Relaxed crystal structures

Li5Cu2Ge2 (P-3m1), relaxed in r2SCAN:
{"group": "P-3m1", "cell": {"a": 4.177, "c": 8.215}, "sites": [["Li", "1a", 0, 0, 0], ["Li", "2d", "1/3", "2/3", 0.1176], ["Li", "2d", "1/3", "2/3", 0.4296], ["Cu", "2c", 0, 0, 0.2953], ["Ge", "2d", "1/3", "2/3", 0.7565]]}

Li7Si2 (R-3m), relaxed in r2SCAN:
{"group": "R-3m", "cell": {"a": 7.589, "c": 7.771}, "sites": [["Li", "3a", 0, 0, 0], ["Li", "18g", 0.3267, 0, 0.5], ["Si", "6c", 0, 0, 0.3312]]}

Li8Tc (R-3), relaxed in r2SCAN:
{"group": "R-3", "cell": {"a": 8.102, "c": 8.613}, "sites": [["Tc", "3a", 0, 0, 0], ["Li", "6c", 0, 0, 0.3184], ["Li", "18f", 0.3299, 0.0077, 0.1189]]}

Li8Tc (R-3), no spin, relaxed in r2SCAN:
{"group": "R-3", "cell": {"a": 7.932, "c": 8.414}, "sites": [["Tc", "3a", 0, 0, 0], ["Li", "6c", 0, 0, 0.3131], ["Li", "18f", 0.3174, 0.0027, 0.1117]]}

Li6CuSi2 (P-3m1), relaxed in r2SCAN:
{"group": "P-3m1", "cell": {"a": 4.291, "c": 7.849}, "sites": [["Cu", "1a", 0, 0, 0], ["Li", "2d", "1/3", "2/3", 0.0973], ["Li", "2d", "1/3", "2/3", 0.4287], ["Li", "2c", 0, 0, 0.3084], ["Si", "2d", "1/3", "2/3", 0.7706]]}

Li6CuSi2 (P3m1), relaxed in r2SCAN:
{"group": "P3m1", "cell": {"a": 4.211, "c": 7.95}, "sites": [["Li", "1a", 0, 0, 0], ["Cu", "1a", 0, 0, 0.3365], ["Li", "1a", 0, 0, 0.6848], ["Li", "1b", "1/3", "2/3", 0.1739], ["Li", "1b", "1/3", "2/3", 0.493], ["Si", "1b", "1/3", "2/3", 0.8336], ["Li", "1c", "2/3", "1/3", 0.9826], ["Li", "1c", "2/3", "1/3", 0.6711], ["Si", "1c", "2/3", "1/3", 0.3302]]}

Li7Si2 (P6/mmm), relaxed in r2SCAN:
{"group": "P6/mmm", "cell": {"a": 4.369, "c": 8.061}, "sites": [["Li", "1a", 0, 0, 0], ["Li", "2d", "1/3", "2/3", 0.5], ["Li", "4h", "1/3", "2/3", 0.1908], ["Si", "2e", 0, 0, 0.3481]]}

Li6ScAl2 (P-3m1), relaxed in r2SCAN:
{"group": "P-3m1", "cell": {"a": 4.614, "c": 8.371}, "sites": [["Sc", "1a", 0, 0, 0], ["Li", "2d", "1/3", "2/3", 0.1201], ["Li", "2d", "1/3", "2/3", 0.4241], ["Li", "2c", 0, 0, 0.3357], ["Al", "2d", "1/3", "2/3", 0.7881]]}

Li4ScAl (P4/nmm), relaxed in r2SCAN:
{"group": "P4/nmm", "origin": 1, "cell": {"a": 4.53, "c": 10.455}, "sites": [["Li", "2a", 0, 0, 0], ["Li", "4f", 0, 0, 0.3294], ["Li", "2c", 0, 0.5, 0.5187], ["Sc", "2c", 0, 0.5, 0.1495], ["Al", "2c", 0, 0.5, 0.8448]]}

Li6CaAlSi (P3m1), relaxed in r2SCAN:
{"group": "P3m1", "cell": {"a": 4.618, "c": 8.586}, "sites": [["Ca", "1a", 0, 0, 0], ["Li", "1a", 0, 0, 0.3261], ["Li", "1a", 0, 0, 0.6508], ["Li", "1b", "1/3", "2/3", 0.1225], ["Li", "1b", "1/3", "2/3", 0.4028], ["Al", "1b", "1/3", "2/3", 0.7396], ["Li", "1c", "2/3", "1/3", 0.8523], ["Li", "1c", "2/3", "1/3", 0.5389], ["Si", "1c", "2/3", "1/3", 0.2104]]}

Li7Si2 (Fm-3m), relaxed in r2SCAN:
{"group": "Fm-3m", "cell": {"a": 8.221}, "sites": [["Li", "4a", 0, 0, 0], ["Li", "24e", 0.2754, 0, 0], ["Si", "8c", 0.25, 0.25, 0.25]]}

Li5P (P6/mmm), relaxed in r2SCAN:
{"group": "P6/mmm", "cell": {"a": 4.213, "c": 5.559}, "sites": [["P", "1a", 0, 0, 0], ["Li", "1b", 0, 0, 0.5], ["Li", "4h", "1/3", "2/3", 0.2187]]}
